Relaxed structures: P63/mmc WSe2(0001) on P-1 Ca2V2O7(001)

10 cells of WSe2(0001) on 2 of Ca2V2O7(001), with [1-210] along [100]; the film is strained by +0.8% and −3.9% in the plane and +1.2% along its normal. The learned potential PET-MAD placed the film on the substrate, for up to three pairs of terminations. DFT then relaxed up to 6 Å on each side of the interface, with the rest of the substrate held and the rest of the film rigid, and the same atoms of each slab alone.

The strained slab of P63/mmc WSe2(0001) alone (80 Se and 40 W atoms), relaxed in r2SCAN+rVV10:
120
Lattice="6.6486 0 0 1.6758 13.7286 0 0 0 38.4" pbc="T T F"
Se 1.675 0.722 7.51
Se 4.999 0.722 7.509
Se 3.34 3.468 7.509
Se 6.664 3.467 7.509
Se 1.681 6.213 7.509
Se 5.005 6.213 7.509
Se 3.346 8.959 7.509
Se 6.67 8.959 7.509
Se 1.686 11.705 7.509
Se 5.01 11.705 7.509
W 1.676 2.568 9.194
W 5.001 2.568 9.194
W 3.341 5.314 9.193
W 6.666 5.314 9.193
W 1.682 8.06 9.194
W 5.007 8.06 9.194
W 3.346 10.805 9.194
W 6.671 10.806 9.193
W 1.687 13.551 9.194
W 5.011 13.551 9.193
Se 1.674 0.718 10.875
Se 4.999 0.719 10.875
Se 3.339 3.464 10.875
Se 6.663 3.464 10.875
Se 1.68 6.21 10.875
Se 5.004 6.21 10.875
Se 3.345 8.955 10.875
Se 6.669 8.956 10.875
Se 1.685 11.701 10.875
Se 5.01 11.701 10.875
Se 1.668 2.55 14.198
Se 4.992 2.55 14.198
Se 3.333 5.296 14.198
Se 6.657 5.296 14.198
Se 1.673 8.042 14.198
Se 4.998 8.042 14.198
Se 3.338 10.788 14.198
Se 6.662 10.788 14.198
Se 1.679 13.533 14.198
Se 5.003 13.533 14.198
W 1.665 0.703 15.885
W 4.99 0.703 15.885
W 3.33 3.449 15.885
W 6.655 3.449 15.885
W 1.671 6.194 15.885
W 4.995 6.194 15.885
W 3.336 8.94 15.885
W 6.66 8.94 15.885
W 1.676 11.686 15.885
W 5.001 11.686 15.885
Se 1.669 2.549 17.571
Se 4.993 2.549 17.571
Se 3.333 5.295 17.571
Se 6.658 5.295 17.571
Se 1.674 8.041 17.571
Se 4.998 8.041 17.571
Se 3.339 10.786 17.571
Se 6.663 10.786 17.571
Se 1.679 13.532 17.571
Se 5.004 13.532 17.571
Se 1.668 0.706 20.823
Se 4.992 0.706 20.823
Se 3.333 3.451 20.823
Se 6.657 3.451 20.823
Se 1.673 6.197 20.823
Se 4.998 6.197 20.823
Se 3.338 8.943 20.823
Se 6.662 8.943 20.823
Se 1.679 11.688 20.823
Se 5.003 11.688 20.823
W 1.67 2.553 22.509
W 4.995 2.553 22.509
W 3.335 5.298 22.509
W 6.66 5.298 22.509
W 1.676 8.044 22.509
W 5 8.044 22.509
W 3.341 10.79 22.509
W 6.665 10.79 22.509
W 1.681 13.536 22.509
W 5.006 13.536 22.509
Se 1.667 0.707 24.195
Se 4.991 0.707 24.195
Se 3.332 3.452 24.195
Se 6.656 3.452 24.195
Se 1.673 6.198 24.195
Se 4.997 6.198 24.195
Se 3.337 8.944 24.195
Se 6.662 8.944 24.195
Se 1.678 11.69 24.195
Se 5.002 11.69 24.195
Se 1.664 2.533 27.526
Se 4.988 2.533 27.526
Se 3.329 5.279 27.526
Se 6.653 5.279 27.526
Se 1.669 8.025 27.526
Se 4.994 8.025 27.526
Se 3.334 10.771 27.526
Se 6.659 10.771 27.526
Se 1.675 13.516 27.526
Se 4.999 13.516 27.526
W 1.662 0.683 29.207
W 4.986 0.683 29.207
W 3.327 3.429 29.207
W 6.651 3.429 29.207
W 1.667 6.175 29.207
W 4.991 6.175 29.207
W 3.332 8.921 29.207
W 6.656 8.921 29.207
W 1.673 11.666 29.207
W 4.997 11.666 29.207
Se 1.662 2.53 30.891
Se 4.987 2.53 30.891
Se 3.327 5.275 30.891
Se 6.652 5.275 30.891
Se 1.668 8.021 30.891
Se 4.992 8.021 30.891
Se 3.333 10.767 30.891
Se 6.657 10.767 30.891
Se 1.673 13.512 30.891
Se 4.998 13.512 30.891

The interface (24 Ca, 84 O, 80 Se, 24 V and 40 W atoms), relaxed in r2SCAN+rVV10:
252
Lattice="6.6486 0 0 1.6758 13.7286 0 0 0 60.48" pbc="T T F"
O 1.337 0.09 7.602
O 2.175 6.955 7.602
O 4.579 5.498 8.284
O 5.417 12.363 8.284
V 3.209 6.657 8.788
V 4.047 13.521 8.788
O 6.662 3.547 9.043
O 7.5 10.411 9.043
O 3.062 1.297 9.351
O 3.9 8.162 9.351
V 5.536 4.713 9.52
V 6.374 11.577 9.52
Ca 2.183 3.4 9.781
Ca 3.021 10.264 9.781
O 2.379 5.762 9.987
O 3.217 12.626 9.987
Ca 5.218 1.491 10.095
Ca 6.056 8.355 10.095
O 4.451 3.724 10.422
O 5.289 10.588 10.422
O 6.191 5.923 10.511
O 7.029 12.787 10.511
O 0.417 1.528 11.57
O 1.255 8.392 11.57
O 1.947 3.742 12.094
Ca 1.336 6.041 12.086
O 2.784 10.606 12.094
Ca 2.174 12.906 12.086
O 4.137 1.696 12.192
O 4.975 8.561 12.192
O 3.569 6.208 12.626
O 4.407 13.072 12.626
Ca 4.319 4.03 12.701
Ca 5.157 10.894 12.701
V 0.998 2.507 12.831
V 1.836 9.371 12.831
V 3.663 0.553 13.293
V 4.501 7.418 13.293
O 6.032 6.394 13.438
O 6.87 13.258 13.438
O 6.347 3.243 13.633
O 7.185 10.107 13.633
O 1.978 1.535 13.889
O 2.816 8.399 13.889
O 1.446 5.657 14.662
O 2.284 12.521 14.662
O 3.726 3.948 14.919
O 4.564 10.812 14.919
O 4.059 0.823 15.096
O 4.897 7.687 15.096
V 6.433 6.652 15.247
V 7.271 13.517 15.247
V 2.442 4.715 15.736
V 3.28 11.579 15.736
O 6.514 1.019 15.932
Ca 5.736 3.188 15.931
O 7.352 7.883 15.932
Ca 6.574 10.052 15.931
Ca 2.121 1.222 16.346
O 5.944 5.507 16.345
Ca 2.959 8.086 16.346
O 6.782 12.372 16.345
O 1.485 3.511 16.532
O 2.323 10.375 16.532
O 3.067 5.742 16.931
O 3.905 12.607 16.931
O 3.928 1.34 17.901
O 4.766 8.204 17.901
O 5.51 3.571 18.3
O 6.347 10.436 18.3
O 1.051 1.575 18.487
Ca 4.874 5.86 18.486
O 1.889 8.439 18.487
Ca 5.712 12.725 18.486
Ca 1.259 3.894 18.901
O 7.129 6.063 18.9
Ca 2.097 10.759 18.901
O 7.967 12.928 18.9
V 4.552 2.367 19.096
V 5.39 9.232 19.096
V 0.561 0.43 19.585
V 1.399 7.294 19.585
O 2.935 6.26 19.736
O 3.773 13.124 19.736
O 3.269 3.134 19.913
O 4.106 9.998 19.913
O 5.548 1.426 20.17
O 6.386 8.29 20.17
O 5.016 5.548 20.943
O 5.854 12.412 20.943
O 0.655 3.882 21.193
O 1.489 10.743 21.192
O 0.961 0.704 21.386
O 1.791 7.556 21.389
V 3.33 6.539 21.529
V 4.171 13.405 21.529
V 6 4.595 22.009
V 6.837 11.459 22.011
O 3.426 0.902 22.167
Ca 2.667 3.066 22.153
O 4.257 7.769 22.165
Ca 3.504 9.939 22.152
O 2.863 5.402 22.643
O 3.694 12.273 22.641
Ca 5.668 1.06 22.678
O 5.05 3.356 22.741
Ca 6.496 7.921 22.689
O 5.886 10.223 22.749
O 6.576 5.572 23.281
O 7.419 12.443 23.272
O 0.83 1.166 24.311
O 1.655 8.024 24.307
O 2.494 3.401 24.448
O 3.31 10.273 24.445
O 4.563 1.356 24.689
Ca 1.76 5.645 24.745
O 5.385 8.214 24.706
Ca 2.582 12.523 24.759
Ca 4.802 3.68 25.061
Ca 5.617 10.538 25.068
V 2.295 9.204 25.346
V 1.482 2.335 25.355
O 3.941 5.791 25.391
O 4.78 12.664 25.361
V 3.882 0.388 25.903
O 6.942 3.391 25.904
V 4.684 7.266 25.928
O 7.754 10.254 25.9
O 2.536 1.534 26.538
O 3.338 8.414 26.538
O 5.89 6.889 26.932
O 6.794 13.694 26.858
Se 0.628 1.133 29.48
Se 3.958 1.143 29.505
Se 2.301 3.885 29.491
Se 5.62 3.885 29.485
Se 3.956 6.62 29.501
Se 7.309 6.621 29.503
Se 2.301 9.375 29.491
Se 5.63 9.37 29.483
Se 3.969 12.119 29.484
Se 7.299 12.114 29.489
W 2.291 0.241 31.171
W 5.621 0.236 31.171
W 0.635 2.982 31.168
W 3.96 2.988 31.179
W 2.304 5.727 31.191
W 5.631 5.732 31.172
W 3.964 8.476 31.171
W 7.293 8.475 31.174
W 2.306 11.221 31.175
W 5.634 11.22 31.169
Se 0.632 1.135 32.856
Se 3.958 1.134 32.858
Se 2.295 3.873 32.864
Se 5.628 3.882 32.856
Se 3.971 6.63 32.863
Se 7.288 6.63 32.866
Se 2.306 9.373 32.86
Se 5.628 9.374 32.854
Se 3.972 12.119 32.853
Se 7.293 12.117 32.858
Se 2.301 0.252 36.13
Se 5.625 0.252 36.13
Se 0.641 2.998 36.13
Se 3.966 2.998 36.13
Se 2.306 5.744 36.13
Se 5.631 5.744 36.13
Se 3.971 8.489 36.13
Se 7.296 8.489 36.13
Se 2.312 11.235 36.13
Se 5.636 11.235 36.13
W 0.639 1.151 37.816
W 3.963 1.151 37.816
W 2.304 3.896 37.816
W 5.628 3.896 37.816
W 3.969 6.642 37.816
W 7.293 6.642 37.816
W 2.309 9.388 37.816
W 5.634 9.388 37.816
W 3.974 12.133 37.816
W 7.299 12.133 37.816
Se 2.302 0.251 39.502
Se 5.626 0.251 39.502
Se 0.642 2.997 39.502
Se 3.966 2.997 39.502
Se 2.307 5.742 39.502
Se 5.631 5.742 39.502
Se 3.972 8.488 39.502
Se 7.296 8.488 39.502
Se 2.312 11.234 39.502
Se 5.637 11.234 39.502
Se 0.641 1.153 42.755
Se 3.966 1.153 42.755
Se 2.306 3.899 42.755
Se 5.631 3.899 42.755
Se 3.971 6.644 42.755
Se 7.296 6.644 42.755
Se 2.312 9.39 42.755
Se 5.636 9.39 42.755
Se 3.977 12.136 42.755
Se 7.301 12.136 42.755
W 2.304 0.254 44.441
W 5.628 0.254 44.441
W 0.644 3 44.441
W 3.968 3 44.441
W 2.309 5.746 44.441
W 5.633 5.746 44.441
W 3.974 8.492 44.441
W 7.298 8.492 44.441
W 2.314 11.237 44.441
W 5.639 11.237 44.441
Se 0.641 1.154 46.126
Se 3.965 1.154 46.126
Se 2.306 3.9 46.126
Se 5.63 3.9 46.126
Se 3.97 6.646 46.126
Se 7.295 6.646 46.126
Se 2.311 9.391 46.126
Se 5.635 9.391 46.126
Se 3.976 12.137 46.126
Se 7.3 12.137 46.126
Se 2.297 0.235 49.458
Se 5.621 0.235 49.458
Se 0.637 2.981 49.458
Se 3.962 2.981 49.458
Se 2.302 5.726 49.458
Se 5.627 5.726 49.458
Se 3.967 8.472 49.458
Se 7.292 8.472 49.458
Se 2.308 11.218 49.458
Se 5.632 11.218 49.458
W 0.635 1.131 51.139
W 3.96 1.131 51.139
W 2.3 3.877 51.139
W 5.624 3.877 51.139
W 3.965 6.622 51.139
W 7.289 6.622 51.139
W 2.306 9.368 51.139
W 5.63 9.368 51.139
W 3.971 12.114 51.139
W 7.295 12.114 51.139
Se 2.296 0.231 52.823
Se 5.62 0.231 52.823
Se 0.636 2.977 52.823
Se 3.96 2.977 52.823
Se 2.301 5.723 52.823
Se 5.625 5.723 52.823
Se 3.966 8.469 52.823
Se 7.29 8.469 52.823
Se 2.306 11.214 52.823
Se 5.631 11.214 52.823
